Crystal record: Cs2CdSnTeSe3 (Cmm2)

Cs2CdSnTeSe3 was modelled from Cs2ZnSnTe4 (I-42m; itself a constructed crystal) by replacing 75% of the Te by Se in an ordered pattern, then replacing Zn by Cd, then rearranging the Se and Te atoms into a pattern of space group Cmm2.

Method
The geometry is from HSE06 (our DFT code, 420 eV cutoff) under symmetry constraints. Values from r2SCAN (our DFT code) and the machine-learned potential SevenNet-l3i5 follow a separate relaxation.

Computing times, on virtual CPUs of a shared AMD EPYC server
Method | k-points | One run
HSE06 (our DFT code) | 4×3×3 | 2.9 min on 6 CPUs
r2SCAN (our DFT code) | 4×3×3 | 2.6 min on 2 CPUs
r2SCAN+D3(BJ)-ATM (our DFT code) | 4×3×3 | 47 s on 2 CPUs
r2SCANh (VASP) | 2×2×2 | not given
SevenNet-l3i5 | n/a | under 1 s on 1 CPU
One run is the wall time to compute the 16-atom cell from scratch, at fixed geometry with those k-points, plus any analysis of its bands, orbitals and charges, which differs between methods.

Spin-orbit coupling is left out of the properties listed below, though the crystal holds Te.

Properties
Property | HSE06 | r2SCAN | SevenNet-l3i5
Band gap (eV) | 2.38 | 1.82 | n/a
Formation energy (eV/atom) | −0.900 | −0.960 | −0.803
Volume per atom (Å³) | 36.32 | 35.81 | 37.64
Harmonic-mean electron mass (m_e) | n/a | 0.859 | n/a
Harmonic-mean hole mass (m_e) | n/a | 0.64 | n/a

In HSE06 the gap is nearly direct in this ordered cell.

Stability
At 0 K, SevenNet-l3i5 finds no imaginary vibration in a supercell of 32 atoms. In HSE06 another ordering, of space group Cmc21, lies 4 meV/atom lower.

Structure
Orthorhombic, Cmm2 (No. 35), with a = 12.339 Å, b = 12.887 Å, c = 7.309 Å
Cd 2b (0, 1/2, 0.999), 2a (0, 0, 0.511)
Sn 2b (0, 1/2, 0.498), 2a (0, 0, 0.993)
Se 4e (0, 0.3510, 0.267), 4e (0, 0.1514, 0.769), 4d (0.3451, 0, 0.731)
Te 4d (0.1691, 0, 0.240)
Cs 4c (1/4, 1/4, 0.998), 4c (1/4, 1/4, 0.504)